Relaxed structures from a DFT study of these cases:
- the reaction pyrrole → NC4H4* + H* (by N-H scission) on bare W(110)
- the reaction pyrrole → C4H4N* + H* (by C-H scission) on bare W(110)
- pyrrole adsorbed on bare W(110)

They can include metastable forms and reference structures, such as a clean host or a free molecule. Learned potentials proposed many of the starting structures, and made any amorphous part.

A slab (C4H5NW64), relaxed in r2SCAN+rVV10 with the first 32 atoms held:
74
Lattice="10.9511 0 0 -3.6504 10.3248 0 0 0 25" pbc="T T F"
W 0.913 1.291 6
W 3.65 1.291 6
W 6.388 1.291 6
W 9.126 1.291 6
W 0 3.872 6
W 2.738 3.872 6
W 5.476 3.872 6
W 8.213 3.872 6
W -0.913 6.453 6
W 1.825 6.453 6
W 4.563 6.453 6
W 7.301 6.453 6
W -1.825 9.034 6
W 0.913 9.034 6
W 3.65 9.034 6
W 6.388 9.034 6
W 0 0 8.235
W 2.738 0 8.235
W 5.476 0 8.235
W 8.213 0 8.235
W -0.913 2.581 8.235
W 1.825 2.581 8.235
W 4.563 2.581 8.235
W 7.301 2.581 8.235
W -1.825 5.162 8.235
W 0.913 5.162 8.235
W 3.65 5.162 8.235
W 6.388 5.162 8.235
W -2.738 7.744 8.235
W 0 7.744 8.235
W 2.738 7.744 8.235
W 5.476 7.744 8.235
W 3.666 1.313 10.442
W 7.285 6.43 10.442
W 0.921 1.285 10.489
W 6.398 1.289 10.476
W 9.142 1.279 10.483
W 0.003 3.869 10.469
W 2.732 3.881 10.483
W 5.475 3.871 10.479
W 8.218 3.863 10.476
W -0.917 6.456 10.482
W 1.805 6.468 10.492
W 4.552 6.455 10.483
W -1.828 9.036 10.485
W 0.909 9.038 10.482
W 3.654 9.032 10.469
W 6.396 9.029 10.49
W 5.505 0.007 12.616
W -0.898 2.573 12.645
W 1.821 2.616 12.638
W 4.564 2.59 12.616
W 7.308 2.575 12.641
W 9.131 5.131 12.615
W 0.896 5.177 12.644
W 6.38 5.156 12.615
W 5.442 7.736 12.639
W 2.719 7.755 12.645
W 4.575 10.314 12.645
W 2.77 0.047 12.654
W 3.648 5.165 12.653
W 8.179 7.695 12.653
W 10.923 0.019 12.775
W -0.066 7.79 12.781
C 2.008 0.018 14.706
C -1.577 7.947 14.704
C 7.951 8.397 14.71
C -0.729 9.162 14.702
N -3.032 9.866 14.83
H -1.302 7.102 15.323
H 0.156 9.198 15.327
H 2.237 0.843 15.371
H 7.257 7.899 15.379
H -3.523 10.211 15.65

A slab (C4H5NW64), relaxed in r2SCAN+rVV10 with the first 32 atoms held:
74
Lattice="10.9511 0 0 -3.6504 10.3248 0 0 0 25" pbc="T T F"
W 0.913 1.291 6
W 3.65 1.291 6
W 6.388 1.291 6
W 9.126 1.291 6
W 0 3.872 6
W 2.738 3.872 6
W 5.476 3.872 6
W 8.213 3.872 6
W -0.913 6.453 6
W 1.825 6.453 6
W 4.563 6.453 6
W 7.301 6.453 6
W -1.825 9.034 6
W 0.913 9.034 6
W 3.65 9.034 6
W 6.388 9.034 6
W 0 0 8.235
W 2.738 0 8.235
W 5.476 0 8.235
W 8.213 0 8.235
W -0.913 2.581 8.235
W 1.825 2.581 8.235
W 4.563 2.581 8.235
W 7.301 2.581 8.235
W -1.825 5.162 8.235
W 0.913 5.162 8.235
W 3.65 5.162 8.235
W 6.388 5.162 8.235
W -2.738 7.744 8.235
W 0 7.744 8.235
W 2.738 7.744 8.235
W 5.476 7.744 8.235
W 0.907 1.292 10.471
W 3.647 1.292 10.481
W 6.379 1.28 10.461
W 9.114 1.3 10.481
W -0.015 3.883 10.486
W 2.733 3.874 10.464
W 5.481 3.868 10.482
W 8.196 3.871 10.483
W 4.576 6.444 10.482
W -0.908 6.46 10.463
W 1.829 6.454 10.477
W 7.317 6.456 10.484
W -1.831 9.041 10.483
W 0.91 9.032 10.486
W 3.65 9.033 10.479
W 6.383 9.039 10.465
W 2.735 0.008 12.648
W 10.932 0.01 12.64
W -0.876 2.583 12.643
W 1.814 2.594 12.637
W 4.539 2.572 12.611
W 0.942 5.177 12.631
W 3.639 5.153 12.638
W -0.003 7.749 12.628
W -2.743 7.785 12.612
W 5.469 7.752 12.635
W 1.819 10.315 12.639
W 4.558 10.317 12.625
W 7.266 2.548 12.707
W 6.377 5.182 12.741
W 2.735 7.749 12.651
W -1.792 5.179 12.776
C 9.04 3.528 14.533
N 7.646 3.059 14.766
C 6.823 4.276 14.77
C 7.737 5.421 14.83
C 9.115 4.951 14.909
H 9.798 2.85 14.958
H 7.44 6.361 15.273
H 5.948 4.213 15.406
H 7.523 2.454 15.571
H -1.109 5.365 15.594

A slab (C4H5NW64), relaxed in r2SCAN+rVV10 with the first 32 atoms held:
74
Lattice="10.9511 0 0 -3.6504 10.3248 0 0 0 25" pbc="T T F"
W 0.913 1.291 6
W 3.65 1.291 6
W 6.388 1.291 6
W 9.126 1.291 6
W 0 3.872 6
W 2.738 3.872 6
W 5.476 3.872 6
W 8.213 3.872 6
W -0.913 6.453 6
W 1.825 6.453 6
W 4.563 6.453 6
W 7.301 6.453 6
W -1.825 9.034 6
W 0.913 9.034 6
W 3.65 9.034 6
W 6.388 9.034 6
W 0 0 8.235
W 2.738 0 8.235
W 5.476 0 8.235
W 8.213 0 8.235
W -0.913 2.581 8.235
W 1.825 2.581 8.235
W 4.563 2.581 8.235
W 7.301 2.581 8.235
W -1.825 5.162 8.235
W 0.913 5.162 8.235
W 3.65 5.162 8.235
W 6.388 5.162 8.235
W -2.738 7.744 8.235
W 0 7.744 8.235
W 2.738 7.744 8.235
W 5.476 7.744 8.235
W 0.898 1.278 10.455
W 3.643 1.302 10.48
W 6.385 1.294 10.474
W 9.118 1.295 10.484
W 0.009 3.866 10.5
W 2.732 3.889 10.479
W 5.469 3.878 10.482
W 8.212 3.87 10.477
W -0.904 6.446 10.476
W 1.832 6.456 10.478
W 4.578 6.465 10.461
W 7.299 6.453 10.474
W -1.822 9.032 10.473
W 0.909 9.037 10.47
W 3.648 9.039 10.483
W 6.386 9.035 10.484
W 5.46 0.017 12.641
W 7.293 2.593 12.646
W 6.37 5.168 12.635
W 9.107 5.171 12.634
W 5.462 7.736 12.636
W 8.208 7.733 12.642
W 0.003 7.755 12.64
W 2.734 7.773 12.627
W -0.913 10.3 12.64
W 7.285 10.301 12.612
W 8.209 0.011 12.651
W 1.799 2.492 12.702
W 4.574 2.572 12.655
W 10.022 2.583 12.668
W 0.857 5.225 12.739
W 3.634 5.18 12.703
C 3.184 3.344 14.526
C 0.866 3.244 14.673
C 2.717 4.778 14.678
N 1.23 4.676 14.784
C 2.06 2.444 14.853
H 4.158 3.069 14.962
H -0.081 2.984 15.148
H 2.154 1.57 15.483
H 3.124 5.366 15.502
H 0.834 5.165 15.58

A slab (C4H5NW64), relaxed in r2SCAN+rVV10 with the first 32 atoms held:
74
Lattice="10.9511 0 0 -3.6504 10.3248 0 0 0 25" pbc="T T F"
W 0.913 1.291 6
W 3.65 1.291 6
W 6.388 1.291 6
W 9.126 1.291 6
W 0 3.872 6
W 2.738 3.872 6
W 5.476 3.872 6
W 8.213 3.872 6
W -0.913 6.453 6
W 1.825 6.453 6
W 4.563 6.453 6
W 7.301 6.453 6
W -1.825 9.034 6
W 0.913 9.034 6
W 3.65 9.034 6
W 6.388 9.034 6
W 0 0 8.235
W 2.738 0 8.235
W 5.476 0 8.235
W 8.213 0 8.235
W -0.913 2.581 8.235
W 1.825 2.581 8.235
W 4.563 2.581 8.235
W 7.301 2.581 8.235
W -1.825 5.162 8.235
W 0.913 5.162 8.235
W 3.65 5.162 8.235
W 6.388 5.162 8.235
W -2.738 7.744 8.235
W 0 7.744 8.235
W 2.738 7.744 8.235
W 5.476 7.744 8.235
W 0.911 1.287 10.486
W 3.653 1.287 10.481
W 6.392 1.287 10.464
W 9.125 1.295 10.477
W -0.001 3.871 10.479
W 2.73 3.859 10.461
W 5.47 3.876 10.483
W 8.2 3.881 10.483
W 1.838 6.444 10.482
W 4.568 6.437 10.483
W -0.907 6.45 10.465
W 7.299 6.47 10.484
W -1.817 9.031 10.482
W 0.916 9.03 10.471
W 3.665 9.024 10.486
W 6.394 9.041 10.463
W 8.217 0.031 12.631
W 1.818 2.571 12.639
W 4.562 2.555 12.611
W 7.294 2.566 12.639
W -1.815 5.158 12.635
W 0.909 5.154 12.626
W 0.015 7.728 12.641
W -2.697 7.752 12.612
W 2.726 7.776 12.645
W -3.645 10.324 12.627
W -0.904 10.323 12.648
W 1.84 10.317 12.638
W -0.907 2.582 12.65
W 3.63 5.12 12.709
W 6.413 5.157 12.743
W 5.481 7.781 12.771
C 3.968 7.108 14.531
C 5.441 5.288 14.777
N 4.011 5.638 14.768
C 6.195 6.544 14.838
C 5.277 7.67 14.908
H 3.069 7.585 14.956
H 7.182 6.594 15.276
H 5.684 4.451 15.421
H 3.486 5.318 15.575
H 5.412 8.506 15.58

A slab (C4H5NW64), relaxed in r2SCAN+rVV10 with the first 32 atoms held:
74
Lattice="10.9511 0 0 -3.6504 10.3248 0 0 0 25" pbc="T T F"
W 0.913 1.291 6
W 3.65 1.291 6
W 6.388 1.291 6
W 9.126 1.291 6
W 0 3.872 6
W 2.738 3.872 6
W 5.476 3.872 6
W 8.213 3.872 6
W -0.913 6.453 6
W 1.825 6.453 6
W 4.563 6.453 6
W 7.301 6.453 6
W -1.825 9.034 6
W 0.913 9.034 6
W 3.65 9.034 6
W 6.388 9.034 6
W 0 0 8.235
W 2.738 0 8.235
W 5.476 0 8.235
W 8.213 0 8.235
W -0.913 2.581 8.235
W 1.825 2.581 8.235
W 4.563 2.581 8.235
W 7.301 2.581 8.235
W -1.825 5.162 8.235
W 0.913 5.162 8.235
W 3.65 5.162 8.235
W 6.388 5.162 8.235
W -2.738 7.744 8.235
W 0 7.744 8.235
W 2.738 7.744 8.235
W 5.476 7.744 8.235
W 0.914 1.291 10.476
W 3.648 1.287 10.479
W 6.393 1.28 10.473
W 9.124 1.291 10.48
W -0.007 3.879 10.482
W 2.738 3.874 10.469
W 5.474 3.859 10.463
W 8.2 3.878 10.49
W 4.572 6.446 10.477
W 7.314 6.447 10.481
W -0.904 6.458 10.465
W 1.828 6.452 10.472
W -1.828 9.035 10.48
W 0.916 9.035 10.485
W 3.653 9.033 10.478
W 6.385 9.035 10.474
W 5.483 0 12.645
W -0.867 2.547 12.621
W 1.827 2.574 12.648
W 4.544 2.574 12.611
W 0.926 5.159 12.63
W 3.643 5.159 12.632
W 0.007 7.738 12.634
W 2.743 7.744 12.641
W -2.731 7.76 12.617
W 5.468 7.764 12.634
W -0.909 10.32 12.65
W 4.57 10.324 12.65
W 7.321 2.587 12.673
W 6.354 5.178 12.709
W -3.642 10.321 12.654
W -1.797 5.167 12.753
C 7.536 4.178 14.507
H 7.374 3.092 14.772
C 6.485 5.147 14.929
C 8.838 4.763 14.962
H -1.283 4.165 15.316
H 5.598 4.793 15.441
C 8.515 5.999 15.568
N 7.202 6.176 15.631
H 6.78 7.076 15.816
H -1.75 6.731 15.971

A slab (C4H5NW64), relaxed in r2SCAN+rVV10 with the first 32 atoms held:
74
Lattice="10.9511 0 0 -3.6504 10.3248 0 0 0 25" pbc="T T F"
W 0.913 1.291 6
W 3.65 1.291 6
W 6.388 1.291 6
W 9.126 1.291 6
W 0 3.872 6
W 2.738 3.872 6
W 5.476 3.872 6
W 8.213 3.872 6
W -0.913 6.453 6
W 1.825 6.453 6
W 4.563 6.453 6
W 7.301 6.453 6
W -1.825 9.034 6
W 0.913 9.034 6
W 3.65 9.034 6
W 6.388 9.034 6
W 0 0 8.235
W 2.738 0 8.235
W 5.476 0 8.235
W 8.213 0 8.235
W -0.913 2.581 8.235
W 1.825 2.581 8.235
W 4.563 2.581 8.235
W 7.301 2.581 8.235
W -1.825 5.162 8.235
W 0.913 5.162 8.235
W 3.65 5.162 8.235
W 6.388 5.162 8.235
W -2.738 7.744 8.235
W 0 7.744 8.235
W 2.738 7.744 8.235
W 5.476 7.744 8.235
W 2.754 3.895 10.445
W 0.918 1.272 10.485
W 3.639 1.298 10.497
W 6.388 1.288 10.476
W 9.13 1.288 10.483
W 0.009 3.857 10.486
W 5.484 3.867 10.481
W 8.224 3.862 10.485
W -0.91 6.448 10.464
W 7.303 6.442 10.477
W 1.823 6.461 10.467
W 4.566 6.457 10.482
W -1.833 9.029 10.473
W 0.897 9.05 10.489
W 3.644 9.037 10.477
W 6.371 9.022 10.457
W 8.207 0.005 12.634
W 4.584 2.582 12.623
W -1.806 5.135 12.649
W 0.913 5.194 12.62
W 3.661 5.17 12.613
W 6.392 5.158 12.648
W -0.019 7.74 12.637
W 2.731 7.75 12.639
W 5.472 7.747 12.63
W 8.216 7.692 12.607
W 7.304 10.287 12.643
W 5.481 0.004 12.654
W -0.891 2.58 12.695
W 7.318 2.579 12.652
W 1.843 2.66 12.695
W -0.919 10.274 12.791
C 0.645 1.775 14.491
C 1.089 0.312 14.561
H -0.32 2.06 14.958
C 1.843 2.522 14.963
H -3.223 9.895 15.028
C 2.48 0.32 15.054
H 1.745 3.48 15.457
N 2.714 1.599 15.559
H -0.775 9.817 15.629
H 3.658 1.879 15.784

A slab (C4H5NW64), relaxed in r2SCAN+rVV10 with the first 32 atoms held:
74
Lattice="10.9511 0 0 -3.6504 10.3248 0 0 0 25" pbc="T T F"
W 0.913 1.291 6
W 3.65 1.291 6
W 6.388 1.291 6
W 9.126 1.291 6
W 0 3.872 6
W 2.738 3.872 6
W 5.476 3.872 6
W 8.213 3.872 6
W -0.913 6.453 6
W 1.825 6.453 6
W 4.563 6.453 6
W 7.301 6.453 6
W -1.825 9.034 6
W 0.913 9.034 6
W 3.65 9.034 6
W 6.388 9.034 6
W 0 0 8.235
W 2.738 0 8.235
W 5.476 0 8.235
W 8.213 0 8.235
W -0.913 2.581 8.235
W 1.825 2.581 8.235
W 4.563 2.581 8.235
W 7.301 2.581 8.235
W -1.825 5.162 8.235
W 0.913 5.162 8.235
W 3.65 5.162 8.235
W 6.388 5.162 8.235
W -2.738 7.744 8.235
W 0 7.744 8.235
W 2.738 7.744 8.235
W 5.476 7.744 8.235
W 0.929 1.277 10.487
W 3.662 1.293 10.475
W 6.378 1.303 10.485
W 9.131 1.287 10.466
W 0.004 3.869 10.469
W 2.758 3.863 10.482
W 5.486 3.88 10.458
W 8.22 3.866 10.48
W -0.908 6.449 10.477
W 1.828 6.452 10.466
W 4.565 6.455 10.481
W 7.304 6.453 10.485
W -1.83 9.021 10.46
W 0.899 9.041 10.484
W 3.639 9.042 10.48
W 6.389 9.032 10.478
W 8.216 0.001 12.632
W -0.904 2.567 12.635
W 1.797 2.609 12.631
W 7.329 2.581 12.618
W 6.414 5.146 12.623
W -1.816 5.152 12.645
W 0.916 5.169 12.632
W 3.667 5.175 12.64
W 0.003 7.71 12.611
W 2.725 7.747 12.642
W 8.214 7.733 12.63
W 7.285 10.305 12.629
W 5.494 7.736 12.667
W 1.828 10.302 12.708
W 4.584 2.613 12.776
W -0.932 10.304 12.768
H 4.007 6.845 13.739
C 2.921 1.797 14.537
C 5.069 1.205 14.802
N 4.223 2.326 14.784
H 2.084 2.466 14.844
C 0.633 10.294 14.806
C 2.86 0.363 14.873
H 6.028 1.305 15.29
H 0.981 9.399 15.305
H -1.467 10.286 15.615

A slab (C4H5NW64), relaxed in r2SCAN+rVV10 with the first 32 atoms held:
74
Lattice="10.9511 0 0 -3.6504 10.3248 0 0 0 25" pbc="T T F"
W 0.913 1.291 6
W 3.65 1.291 6
W 6.388 1.291 6
W 9.126 1.291 6
W 0 3.872 6
W 2.738 3.872 6
W 5.476 3.872 6
W 8.213 3.872 6
W -0.913 6.453 6
W 1.825 6.453 6
W 4.563 6.453 6
W 7.301 6.453 6
W -1.825 9.034 6
W 0.913 9.034 6
W 3.65 9.034 6
W 6.388 9.034 6
W 0 0 8.235
W 2.738 0 8.235
W 5.476 0 8.235
W 8.213 0 8.235
W -0.913 2.581 8.235
W 1.825 2.581 8.235
W 4.563 2.581 8.235
W 7.301 2.581 8.235
W -1.825 5.162 8.235
W 0.913 5.162 8.235
W 3.65 5.162 8.235
W 6.388 5.162 8.235
W -2.738 7.744 8.235
W 0 7.744 8.235
W 2.738 7.744 8.235
W 5.476 7.744 8.235
W 0.913 1.288 10.485
W 3.653 1.286 10.477
W 6.392 1.287 10.465
W 9.126 1.297 10.476
W -0.001 3.869 10.476
W 2.73 3.854 10.458
W 5.472 3.878 10.481
W 8.2 3.88 10.485
W 1.836 6.446 10.493
W 4.558 6.447 10.493
W -0.909 6.452 10.467
W 7.304 6.465 10.478
W -1.817 9.031 10.477
W 0.918 9.027 10.478
W 3.664 9.026 10.485
W 6.401 9.045 10.455
W 0.005 0.002 12.619
W 8.211 0.01 12.619
W -0.901 2.584 12.643
W 1.825 2.576 12.634
W 4.567 2.56 12.613
W 7.294 2.565 12.637
W 0.916 5.132 12.638
W 9.123 5.163 12.634
W -2.7 7.744 12.619
W -0.902 10.32 12.645
W 1.83 10.319 12.644
W 3.667 5.112 12.689
W -0.012 7.742 12.655
W 5.491 7.747 12.704
W 6.42 5.155 12.765
W 2.713 7.8 12.766
H 1.24 6.812 13.753
C 3.92 7.15 14.376
N 3.998 5.689 14.709
C 5.429 5.372 14.82
C 6.124 6.648 14.94
C 5.161 7.719 14.875
H 7.102 6.732 15.392
H 5.278 8.68 15.351
H 5.667 4.54 15.474
H 3.419 5.415 15.498
